Relaxed structures from a DFT study of an ordered monolayer of the phosphonic acid C18H39O3P (R-PO(OH)2 → RPO3H* + H*, R = octadecyl, H* on a surface anion) on bare monoclinic ZrO2(-111)

They can include metastable forms, forms that only their symmetry keeps from distorting, and reference structures, such as a clean host or a free molecule. Many lattices were held, and may come from another functional. Learned potentials proposed many of the starting structures, and made any amorphous part.

A slab (36 C, 78 H, 30 O, 2 P and 12 Zr atoms), relaxed in rev-vdW-DF2 with the first 12 atoms held:
158
Lattice="6.3199 3.705 0 -5.6504 3.705 0 0 0 54" pbc="T T F"
O -3.968 3.232 1
O 5.032 4.147 1.446
O -1.214 4.237 1.537
Zr -2.443 2.347 1.899
O 2.582 4.364 1.926
O 1.8 2.027 2.142
Zr 3.832 2.599 2.155
Zr 0.589 0.353 2.428
Zr 0.657 3.833 2.431
O 0.226 5.848 2.948
O -0.562 2.257 3.149
O -3.377 3.098 3.498
O 3.764 2.95 4.148
O 1.043 3.914 4.528
O 0.243 0.294 4.752
Zr -0.117 5.778 5.094
Zr -0.273 2.299 5.295
O -1.399 4.161 5.264
Zr -3.361 3.543 5.513
O -2.233 1.717 5.56
Zr 2.816 3.845 5.795
O 1.795 1.867 6.053
O 1.661 5.676 6.343
O 4.536 2.955 6.684
O -0.284 2.647 7.362
O -3.039 3.657 7.731
O 2.434 3.698 7.93
Zr 1.431 1.745 8.17
O 0.203 0.134 8.556
Zr 1.979 5.711 8.561
O -0.013 5.107 8.679
Zr 4.527 3.333 8.755
Zr -1.253 3.503 9.013
O -2.315 1.604 9.174
O -2.491 5.419 9.51
O 0.497 2.602 9.846
H -2.49 5.423 10.491
H 0.491 1.942 10.607
O 1.763 5.937 10.739
O 5 3.091 10.87
O -1.65 3.672 11.141
P 0.722 6.789 11.562
H 2.99 5.49 11.715
O 0.623 0.806 11.75
O -2.628 1.726 12.455
P -1.748 3.033 12.519
H 0.077 1.825 12.603
O -0.375 2.627 13.138
H -3.456 4.456 13.14
H 0.218 5.036 13.144
C 0.602 6.065 13.228
H -1.888 5.148 13.515
C -2.485 4.229 13.613
H 1.637 5.968 13.595
H 4.387 3.317 13.828
H -0.509 0.573 14.095
C 5.433 3.249 14.176
C -2.678 3.878 15.09
H -3.205 2.913 15.203
H 1.161 1.329 15.282
H 2.634 2.268 15.438
H -1.699 3.756 15.588
C 2.171 1.307 15.732
C -0.194 6.612 15.673
H -0.657 5.629 15.874
H 0.853 6.536 16.026
H -1.132 1.281 16.146
H 3.685 4.082 16.059
C 4.726 4.022 16.435
C 2.047 1.28 17.25
H 0.272 2.507 17.292
H 1.778 3.417 17.339
H -4.111 4.06 17.583
C 1.284 2.511 17.74
H -2.594 4.96 17.708
C 4.691 3.948 17.965
H 2.923 5.181 18.131
H -1.887 2.377 18.164
H 4.204 3.013 18.298
H 5.723 3.914 18.365
C 3.951 5.161 18.544
H -0.612 3.879 19.208
H 0.898 4.789 19.215
C 1.161 2.643 19.254
H 0.657 1.751 19.67
H 2.172 2.656 19.708
C 0.4 3.905 19.658
H -4.224 2.773 20.111
H -2.716 3.682 20.119
C 3.872 5.241 20.071
H -1.427 1.539 20.498
C -3.204 2.784 20.543
H 3.381 4.334 20.472
H -1.507 5.322 21.103
H -0.003 6.244 21.094
C 0.275 4.098 21.167
C -0.494 5.361 21.549
H -0.22 3.214 21.613
H 1.286 4.132 21.618
H 0.565 0.467 22.046
H 2.071 1.383 22.044
C -3.306 2.94 22.062
H -2.288 2.964 22.5
C -4.069 4.199 22.485
H 2.524 5.752 22.496
H 3.254 3.082 23.011
H 4.758 4.004 23.002
C -0.612 5.563 23.059
C 4.27 3.118 23.452
H -1.1 4.678 23.51
H 0.403 5.6 23.502
H -0.311 1.91 23.966
H 1.195 2.827 23.962
C -4.181 4.383 24
C 0.705 1.94 24.407
H -4.671 3.497 24.444
H -3.165 4.413 24.441
H -2.433 1.75 24.924
H 2.379 4.54 24.93
C 4.158 3.308 24.965
H 3.668 2.422 25.411
H 5.175 3.338 25.404
C 3.395 4.569 25.37
C 0.592 2.128 25.92
H -1.189 3.359 25.893
H 0.317 4.276 25.881
C -0.172 3.39 26.329
H 0.1 1.242 26.365
H 1.607 2.157 26.362
H -3.303 3.197 26.835
H 1.509 5.989 26.844
C 3.286 4.756 26.883
H 2.794 3.871 27.328
H 4.302 4.784 27.322
C 2.524 6.019 27.285
C -0.277 3.58 27.843
H -2.057 4.814 27.813
H -0.549 5.728 27.803
C -1.039 4.842 28.25
H -0.767 2.695 28.292
H 0.74 3.611 28.279
H -0.031 0.045 28.721
H 1.476 0.953 28.714
C 2.41 6.221 28.797
H -2.897 2.549 29.241
C -4.673 3.787 29.175
H 1.914 5.342 29.251
H 2.721 2.585 29.767
H 4.246 3.494 29.774
C -1.145 5.03 29.764
C 3.749 2.592 30.165
H -1.638 4.145 30.206
H -0.128 5.052 30.197
C -4.798 4.005 30.682
H 0.299 1.225 30.912
H -3.807 4.083 31.157
H 0.989 6.874 31.164
H 3.682 2.696 31.26

A slab (36 C, 78 H, 30 O, 2 P and 12 Zr atoms), relaxed in rev-vdW-DF2 with the first 12 atoms held:
158
Lattice="6.3199 3.705 0 -5.6504 3.705 0 0 0 54" pbc="T T F"
O -3.968 3.232 1
O 5.032 4.147 1.446
O -1.214 4.237 1.537
Zr -2.443 2.347 1.899
O 2.582 4.364 1.926
O 1.8 2.027 2.142
Zr 3.832 2.599 2.155
Zr 0.589 0.353 2.428
Zr 0.657 3.833 2.431
O 0.226 5.848 2.948
O -0.562 2.257 3.149
O -3.377 3.098 3.498
O 3.764 2.951 4.148
O 1.042 3.915 4.528
O 0.243 0.294 4.752
Zr -0.117 5.778 5.094
Zr -0.273 2.3 5.295
O -1.4 4.162 5.263
Zr -3.361 3.544 5.513
O -2.233 1.718 5.56
Zr 2.816 3.846 5.795
O 1.795 1.868 6.053
O 1.661 5.677 6.342
O 4.536 2.957 6.683
O -0.284 2.647 7.362
O -3.039 3.658 7.731
O 2.434 3.699 7.929
Zr 1.431 1.746 8.169
O 0.203 0.136 8.556
Zr 1.979 5.712 8.56
O -0.014 5.108 8.676
Zr 4.527 3.335 8.754
Zr -1.252 3.505 9.011
O -2.315 1.605 9.173
O -2.49 5.419 9.508
O 0.5 2.605 9.846
H -2.489 5.43 10.49
H 0.491 1.945 10.606
O 1.761 5.937 10.738
O 4.998 3.091 10.87
O -1.649 3.668 11.141
P 0.72 6.789 11.56
H 2.987 5.49 11.718
O 0.619 0.806 11.75
O -2.633 1.729 12.459
P -1.752 3.035 12.52
H 0.071 1.828 12.606
O -0.38 2.628 13.142
H -3.455 4.467 13.119
H 0.219 5.034 13.144
C 0.599 6.064 13.227
H -1.887 5.153 13.507
C -2.49 4.237 13.605
H 1.634 5.971 13.598
H 4.379 3.315 13.814
H -0.52 0.572 14.089
C 5.423 3.249 14.169
C -2.704 3.901 15.081
H 1.143 1.371 15.226
H -3.238 2.94 15.197
H 2.62 2.295 15.412
H -1.733 3.778 15.595
C 2.142 1.34 15.7
C -0.215 6.615 15.667
H -0.687 5.636 15.869
H 3.674 4.112 16.018
H 0.828 6.534 16.028
H -1.132 1.287 16.14
C 4.706 4.035 16.417
C 1.979 1.323 17.214
H 0.245 2.611 17.185
H 1.777 3.467 17.312
H -4.213 4.119 17.537
C 1.235 2.575 17.68
H -2.677 4.978 17.7
C 4.632 3.96 17.945
H 2.908 5.26 18.042
H -1.871 2.395 18.16
H 4.109 3.039 18.264
H 5.651 3.894 18.371
C 3.913 5.194 18.505
H -0.651 4.03 19.064
C 1.046 2.694 19.187
H 0.903 4.851 19.197
H 0.478 1.823 19.565
C 0.329 3.985 19.579
H 2.032 2.65 19.69
H -4.26 2.893 19.979
C 3.76 5.26 20.026
H -2.707 3.712 20.109
H 3.202 4.376 20.388
H -1.563 1.497 20.506
C -3.272 2.835 20.477
H -1.572 5.482 20.95
C 0.119 4.138 21.082
H -0.014 6.298 21.081
H -0.458 3.275 21.464
C -0.592 5.435 21.464
H 1.099 4.09 21.596
H 0.486 0.601 21.884
H 2.041 1.419 22.016
C -3.469 2.963 21.989
C -4.182 4.257 22.394
H 2.278 5.799 22.365
H -2.485 2.912 22.496
H 3.155 3.22 22.85
H 4.71 4.04 22.983
C -0.801 5.585 22.97
H -1.375 4.719 23.349
C 4.137 3.173 23.362
H 0.181 5.537 23.481
H -0.441 2.039 23.787
H 1.113 2.862 23.911
C -4.391 4.406 23.902
C 0.543 1.996 24.295
H -4.964 3.54 24.284
H -3.41 4.362 24.414
H 2.226 4.648 24.759
H -2.542 1.771 24.879
C 3.93 3.317 24.869
H 3.361 2.447 25.248
C 3.211 4.607 25.265
H 4.912 3.274 25.378
H -1.365 3.479 25.699
C 0.34 2.148 25.803
H 0.187 4.308 25.811
H -0.227 1.28 26.188
C -0.378 3.44 26.2
H 1.324 2.107 26.309
H 1.308 6.085 26.66
H -3.46 3.209 26.761
C 3.012 4.758 26.772
H 2.446 3.89 27.159
C 2.296 6.051 27.161
H 3.997 4.718 27.276
H -2.281 4.922 27.608
C -0.571 3.597 27.71
H -0.731 5.756 27.7
H -1.135 2.73 28.102
C -1.29 4.89 28.101
H 0.416 3.562 28.211
H 6.045 3.837 28.534
H 1.27 0.971 28.59
C 2.104 6.229 28.667
C -4.935 3.826 29.027
H 1.539 5.369 29.075
H -3.229 2.497 29.169
H 2.439 2.671 29.548
H 3.992 3.529 29.636
C -1.471 5.057 29.61
C 3.448 2.639 29.993
H -2.019 4.185 30.009
H -0.479 5.033 30.098
C 0.544 0.337 30.529
H 0.017 1.281 30.743
H -4.13 4.083 31.039
H 0.635 6.93 30.987
H 3.334 2.733 31.084

A slab (36 C, 78 H, 30 O, 2 P and 12 Zr atoms), relaxed in rev-vdW-DF2 with the first 12 atoms held:
158
Lattice="6.3199 3.705 0 -5.6504 3.705 0 0 0 54" pbc="T T F"
O -3.968 3.232 1
O 5.032 4.147 1.446
O -1.214 4.237 1.537
Zr -2.443 2.347 1.899
O 2.582 4.364 1.926
O 1.8 2.027 2.142
Zr 3.832 2.599 2.155
Zr 0.589 0.353 2.428
Zr 0.657 3.833 2.431
O 0.226 5.848 2.948
O -0.562 2.257 3.149
O -3.377 3.098 3.498
O 3.759 2.937 4.147
O 1.039 3.909 4.528
O 0.245 0.298 4.745
Zr -0.117 5.779 5.091
Zr -0.272 2.295 5.304
O -1.393 4.164 5.291
O -2.237 1.724 5.548
Zr -3.363 3.549 5.51
Zr 2.816 3.845 5.789
O 1.794 1.862 6.07
O 1.661 5.68 6.327
O 4.554 2.997 6.672
O -0.287 2.602 7.382
O -3.052 3.661 7.737
O 2.436 3.684 7.905
Zr 1.425 1.738 8.202
Zr 1.981 5.685 8.538
O -5.435 3.827 8.595
O -0.064 5.129 8.614
Zr 4.539 3.327 8.741
Zr -1.279 3.514 8.993
O -2.304 1.587 9.135
O -2.492 5.468 9.548
O 0.517 2.7 9.824
H -2.524 5.312 10.519
O 1.691 5.689 10.637
H 0.682 2.8 10.786
O 5.086 3.194 11.001
O -1.684 3.603 11.072
P 0.861 6.604 11.544
O -4.637 4.241 11.666
H 4.317 4.53 11.882
H 0.568 1.358 12.132
P -1.433 2.896 12.42
O -2.28 1.555 12.515
O 0.052 2.632 12.659
H 0.393 4.91 13.2
C 0.83 5.92 13.221
H -3.229 4.087 13.268
H -1.735 4.979 13.405
H 1.896 5.775 13.469
C -2.189 3.994 13.615
H 4.715 3.226 13.986
H -0.145 0.484 14.058
C 0.144 6.868 14.214
C -2.163 3.722 15.117
H -2.64 2.751 15.347
H 1.697 1.185 15.391
H 3.179 2.12 15.454
H -1.125 3.659 15.492
C 0.309 6.553 15.708
C -2.921 4.871 15.79
H -0.128 5.569 15.957
H 1.382 6.492 15.969
H -0.592 1.222 16.2
H 4.22 4.027 16.185
C 5.279 3.963 16.51
C -2.978 4.877 17.313
H 0.895 2.394 17.385
H 2.397 3.311 17.376
H -3.468 3.957 17.685
H -1.952 4.867 17.731
C 1.919 2.409 17.805
C 5.312 3.887 18.038
H -1.279 2.313 18.235
H 3.54 5.101 18.252
H 0.038 0.159 18.397
H 4.846 2.947 18.389
C -1.74 1.389 18.635
C 1.833 2.568 19.32
H 0.039 3.774 19.297
H 1.532 4.71 19.255
H 2.853 2.604 19.749
C 1.06 3.824 19.723
H 1.352 1.676 19.764
C -1.778 1.479 20.161
H -3.576 2.679 20.226
H -2.088 3.619 20.187
H -0.746 1.507 20.562
C -2.547 2.717 20.634
H 4.079 4.273 20.583
H 0.641 6.178 21.141
C 0.965 4.038 21.232
H -0.843 5.226 21.191
C 0.178 5.291 21.615
H 0.498 3.151 21.701
H 1.985 4.099 21.659
H -4.426 4.085 22.147
H -2.94 5.033 22.105
C -2.62 2.892 22.152
H -1.595 2.946 22.567
C -3.403 4.14 22.568
H 3.238 5.702 22.609
H 3.926 2.991 23.096
H 5.41 3.943 23.052
C 0.085 5.508 23.125
C 4.948 3.053 23.519
H 1.106 5.571 23.549
H -0.377 4.619 23.595
H 1.839 2.78 24.019
H 0.352 1.833 24.058
C -3.492 4.343 24.081
C 1.374 1.889 24.482
H -3.957 3.453 24.546
H -2.47 4.401 24.504
H -1.782 1.692 24.972
C 4.858 3.257 25.031
H 3.051 4.448 25.012
C 4.073 4.505 25.435
H -1.254 6.07 25.496
H 0.231 7.02 25.452
H 0.963 4.234 25.937
C 1.282 2.093 25.995
H -0.524 3.287 25.978
H 2.304 2.148 26.418
C 0.498 3.342 26.4
H 0.817 1.202 26.457
H -2.643 3.142 26.882
C 3.983 4.708 26.948
H 2.185 5.909 26.914
C -3.117 2.256 27.346
H -1.315 1.056 27.371
H 3.515 3.818 27.411
C 0.409 3.546 27.913
H -1.386 4.758 27.888
H 0.11 5.69 27.856
H 1.431 3.596 28.336
C -0.365 4.803 28.315
H -0.063 2.659 28.378
H -5.004 3.688 28.778
H -3.505 4.61 28.761
C -3.221 2.471 28.856
C -3.995 3.737 29.229
H -2.204 2.521 29.291
H 2.618 5.296 29.324
H 3.395 2.541 29.839
H 4.912 3.465 29.821
C -0.459 5.003 29.829
C -1.223 6.267 30.226
H -0.941 4.117 30.282
H 0.561 5.036 30.253
C -4.116 3.964 30.735
H 0.975 1.182 30.96
H -4.641 3.128 31.224
H -3.124 4.053 31.205
H 4.37 2.676 31.32

A slab (18 C, 39 H, 27 O, 1 P and 12 Zr atoms), relaxed in rev-vdW-DF2 with the first 12 atoms held:
97
Lattice="6.3199 3.705 0 -5.6504 3.705 0 0 0 54" pbc="T T F"
O -3.968 3.232 1
O 5.032 4.147 1.446
O -1.214 4.237 1.537
Zr -2.443 2.347 1.899
O 2.582 4.364 1.927
O 1.8 2.027 2.142
Zr 3.832 2.599 2.155
Zr 0.589 0.353 2.428
Zr 0.657 3.833 2.431
O 0.226 5.848 2.948
O -0.562 2.257 3.149
O -3.377 3.098 3.498
O 3.754 2.946 4.138
O 1.041 3.891 4.527
O 0.258 0.316 4.751
Zr -0.113 5.779 5.077
Zr -0.265 2.302 5.33
O -1.39 4.165 5.291
O -2.225 1.724 5.541
Zr -3.358 3.541 5.51
Zr 2.816 3.863 5.774
O 1.823 1.861 6.12
O 1.655 5.679 6.293
O 4.543 2.999 6.628
O -0.283 2.651 7.415
O -3.018 3.496 7.747
O 2.513 3.814 7.94
Zr 1.487 1.696 8.222
O 0.203 0.136 8.514
O -0.01 5.162 8.476
Zr 1.949 5.751 8.564
Zr 4.489 3.261 8.692
Zr -1.196 3.642 9.015
O -2.407 5.403 9.283
O -2.323 1.694 9.544
O 0.485 2.527 9.859
H 4.019 5.173 10.501
H 0.772 2.88 10.72
O 1.529 5.579 10.657
O 5.002 3.187 10.784
O -0.695 4.347 11.096
P 0.107 5.65 11.322
H 3.158 2.024 12.67
C 0.348 5.87 13.096
H 0.475 6.954 13.262
H 1.306 5.387 13.359
H 0.622 1.856 13.578
C 3.462 2.161 13.724
H -0.828 4.202 13.777
H 3.462 3.251 13.917
C -0.786 5.291 13.948
H -3.182 4.082 14.422
H -1.75 1.544 14.587
C 1.032 1.977 14.601
C 2.468 1.461 14.652
H 1.018 3.063 14.811
H -0.518 5.432 15.011
H 0.206 0.158 15.433
C 0.141 1.25 15.611
C -1.327 1.672 15.605
H 2.233 4.876 15.681
H -2.817 5.251 15.696
H -1.404 2.753 15.832
H 4.231 3.506 16.387
H 0.555 1.407 16.627
C 4.162 4.588 16.618
C 2.693 4.998 16.682
H -0.025 4.479 16.752
H 2.62 6.078 16.917
H 1.959 3.12 17.475
H 4.614 4.709 17.622
H -2.306 4.165 17.741
C 1.885 4.2 17.708
C 0.416 4.613 17.757
H 0.347 5.698 17.975
H -0.375 2.758 18.542
H -4.641 3.918 18.719
H 2.34 4.325 18.711
C -0.432 3.84 18.766
C -1.894 4.288 18.763
H -1.944 5.373 18.978
H -2.757 2.454 19.522
H 5 3.62 19.638
C -4.23 4.025 19.742
C -2.782 3.536 19.752
H -0.008 3.962 19.783
H 1.401 1.405 19.964
H 1.227 5.906 20.525
C 5.378 3.754 20.669
C 1.183 6.994 20.728
H -2.368 3.64 20.774
H -0.984 1.136 20.868
H -1.163 5.635 21.467
C 4.464 3.017 21.647
H 3.417 3.348 21.555
H -4.749 3.423 21.756
H 4.78 3.186 22.69

A slab (18 C, 39 H, 27 O, 1 P and 12 Zr atoms), relaxed in rev-vdW-DF2 with the first 12 atoms held:
97
Lattice="6.3199 3.705 0 -5.6504 3.705 0 0 0 54" pbc="T T F"
O -3.968 3.232 1
O 5.032 4.147 1.446
O -1.214 4.237 1.537
Zr -2.443 2.347 1.899
O 2.582 4.364 1.927
O 1.8 2.027 2.142
Zr 3.832 2.599 2.155
Zr 0.589 0.353 2.428
Zr 0.657 3.833 2.431
O 0.226 5.848 2.948
O -0.562 2.257 3.149
O -3.377 3.098 3.498
O 3.754 2.946 4.138
O 1.041 3.892 4.527
O 0.258 0.317 4.751
Zr -0.113 5.78 5.077
Zr -0.266 2.303 5.331
O -1.39 4.165 5.29
O -2.225 1.724 5.541
Zr -3.359 3.542 5.511
Zr 2.815 3.863 5.774
O 1.823 1.862 6.121
O 1.655 5.68 6.293
O 4.543 3 6.628
O -0.284 2.653 7.416
O -3.019 3.498 7.748
O 2.513 3.815 7.938
Zr 1.485 1.698 8.222
O 0.203 0.137 8.516
O -0.011 5.163 8.476
Zr 1.949 5.751 8.564
Zr 4.489 3.261 8.691
Zr -1.197 3.645 9.018
O -2.407 5.404 9.283
O -2.32 1.693 9.538
O 0.483 2.532 9.859
H 4.036 5.163 10.492
H 0.771 2.891 10.718
O 1.527 5.574 10.653
O 5.003 3.192 10.788
O -0.693 4.353 11.108
P 0.11 5.657 11.326
H 3.206 5.708 12.687
C 0.335 5.908 13.096
H 0.521 6.987 13.235
H 1.466 4.058 13.367
H -0.655 5.694 13.536
H -0.656 1.842 13.666
C 2.827 5.716 13.725
C 1.433 5.083 13.782
H -3.568 3.079 14.013
H 3.872 3.941 14.383
H 1.681 1.717 14.728
C -1.104 1.907 14.678
C 3.809 5.011 14.658
H 1.154 4.963 14.844
H -1.168 2.99 14.907
H -0.159 0.135 15.495
C -0.193 1.223 15.7
C 1.233 1.774 15.74
H 3.398 5.032 15.688
H -1.633 5.291 15.819
H 1.203 2.851 15.997
H -3.463 3.674 16.466
H -0.646 1.319 16.706
C -3.518 4.747 16.736
C -2.104 5.323 16.823
H 0.666 5.178 16.912
H 3.491 2.691 17.094
H -1.142 3.522 17.544
H 1.665 1.074 17.74
C -1.207 4.592 17.823
H 2.982 4.968 17.941
C 0.202 5.178 17.919
H 0.14 6.243 18.217
H 1.161 3.36 18.597
H -1.682 4.612 18.825
C 1.114 4.427 18.889
H -1.018 1.121 18.966
C 2.531 4.999 18.953
H 2.482 6.072 19.224
H 3.507 3.198 19.66
C 3.451 4.27 19.934
H 0.665 4.443 19.902
H 1.308 0.999 19.95
C -1.459 1.155 19.982
H -1.52 2.228 20.247
H 0.207 6.78 20.703
H 3.005 4.3 20.948
C -0.52 0.447 20.96
C 0.89 1.04 20.974
H 0.829 2.114 21.231
H -3.718 2.967 21.694
C -3.811 4.038 21.941
H -2.801 4.478 21.91
H 5.371 4.198 21.98
H -4.176 4.108 22.979

A slab (18 C, 39 H, 27 O, 1 P and 12 Zr atoms), relaxed in rev-vdW-DF2 with the first 12 atoms held:
97
Lattice="6.3199 3.705 0 -5.6504 3.705 0 0 0 54" pbc="T T F"
O -3.968 3.232 1
O 5.032 4.147 1.446
O -1.214 4.237 1.537
Zr -2.443 2.347 1.899
O 2.582 4.364 1.927
O 1.8 2.027 2.142
Zr 3.832 2.599 2.155
Zr 0.589 0.353 2.428
Zr 0.657 3.833 2.431
O 0.226 5.848 2.948
O -0.562 2.257 3.149
O -3.377 3.098 3.498
O 3.758 2.939 4.152
O 1.044 3.916 4.53
O 0.241 0.288 4.755
Zr -0.122 5.77 5.082
Zr -0.277 2.297 5.302
O -1.4 4.157 5.266
O -2.239 1.716 5.549
Zr -3.361 3.552 5.51
Zr 2.825 3.822 5.814
O 1.781 1.865 6.055
O 1.656 5.663 6.343
O 4.543 2.945 6.684
O -0.255 2.661 7.376
O -3.082 3.737 7.72
O 2.399 3.621 7.958
Zr 1.409 1.751 8.215
Zr 1.957 5.714 8.484
O 0.202 0.126 8.745
O -2.259 1.604 8.652
Zr 4.515 3.292 8.774
O -0.057 5.125 8.754
Zr -1.305 3.438 9.029
O -2.481 5.323 9.63
O 0.533 2.697 9.945
H 1.028 3.456 10.335
H 3.033 1.805 10.581
O 2.08 5.22 10.56
O -2.081 2.82 10.942
O 4.211 3.877 10.87
P 3.485 5.197 11.258
H 0.358 4.929 12.491
H 2.147 3.292 13.043
C 3.24 5.189 13.039
H -3.283 2.526 13.332
H -2.133 4.588 13.468
C 0.729 4.873 13.53
H 4.225 4.922 13.464
C 2.135 4.264 13.571
H 0.779 5.919 13.891
H -0.304 3.043 14.062
C -0.248 4.094 14.409
H -4.414 4.341 14.514
C -1.656 4.684 14.463
H 2.375 4.03 14.625
H -1.594 5.77 14.669
H -2.483 2.915 15.4
H 0.16 4.053 15.439
C -2.525 4.013 15.529
C -3.986 4.462 15.53
H 5.226 4.039 15.573
H 1.608 1.84 15.752
H 1.524 6.312 16.299
C -4.839 3.69 16.536
H -2.085 4.208 16.527
C -0.647 0.435 16.583
H 2.934 3.712 16.617
H -0.694 1.513 16.829
H -0.777 5.979 17.336
H -4.394 3.795 17.545
H 0.627 3.384 17.608
C 4.829 3.352 17.586
C 3.371 3.806 17.63
H 3.328 4.885 17.877
H 2.547 1.946 18.369
C 2.505 3.024 18.617
H -1.705 3.125 18.606
H 5.274 3.447 18.597
C 1.049 3.488 18.627
H 1.01 4.57 18.859
H 0.184 1.649 19.374
H -4.024 2.815 19.546
C 0.164 2.729 19.615
H 2.93 3.118 19.636
C -1.283 3.221 19.626
H -1.299 4.304 19.86
H 4.183 5.094 20.399
C -2.18 2.475 20.613
H 0.589 2.82 20.634
C -3.636 2.94 20.575
H -3.676 4.025 20.785
H 1.798 4.812 21.357
H 0.734 6.233 21.481
H -1.781 2.599 21.639
C 1.782 5.897 21.554
H 2.111 6.049 22.594
